Relaxed surfaces of LaZn3In (Cmme)

Miller indices refer to the conventional cell with roughly a = 6.2 Å, b = 11.1 Å, c = 6.2 Å. A slab's termination, or an adsorbate's site, needn't be the most stable one. Unless it was free, the lattice is the bulk crystal's, which may come from another functional.

A (110) slab with H added as an adsorbate (HIn4La4Zn12), relaxed in RPBE with the first 11 atoms held:
21
Lattice="6.3247 0 0 0 6.3982 0 0 0 25.1611" pbc="T T F"
In 2.891 0.908 6.872
Zn 4.729 5.286 6.861
La 1.533 4.045 7.331
Zn 0.047 0.846 7.408
Zn 4.787 2.88 7.598
Zn 1.53 0.148 9.445
In 3.185 2.316 9.828
Zn 6.3 2.295 9.803
La 4.73 5.509 10.017
Zn 1.402 4.352 10.656
Zn 4.922 1.975 12.005
La 1.639 0.855 12.632
Zn 0.016 4.043 12.848
In 3.147 4.035 12.838
Zn 4.851 6.192 13.257
Zn 1.46 3.434 15.038
La 4.736 2.194 15.405
Zn 6.14 5.423 15.387
In 3.29 5.405 15.72
Zn 1.507 1.088 15.883
H 6.269 0.607 16.549

A (110) slab with H added as an adsorbate (HIn4La4Zn12), relaxed in RPBE with the first 11 atoms held:
21
Lattice="6.3247 0 0 0 6.3982 0 0 0 25.1611" pbc="T T F"
In 2.891 0.908 6.872
Zn 4.729 5.286 6.861
La 1.533 4.045 7.331
Zn 0.047 0.846 7.408
Zn 4.787 2.88 7.598
Zn 1.53 0.148 9.445
In 3.185 2.316 9.828
Zn 6.3 2.295 9.803
La 4.73 5.509 10.017
Zn 1.402 4.352 10.656
Zn 4.922 1.975 12.005
La 1.577 0.823 12.723
Zn 0.047 4.041 12.83
In 3.123 4.012 12.821
Zn 4.792 6.16 13.233
Zn 1.625 3.434 15.145
La 4.84 2.343 15.33
Zn 6.283 5.568 15.277
Zn 1.679 1.04 15.847
In 3.473 5.456 15.796
H 0.16 3.988 16.09
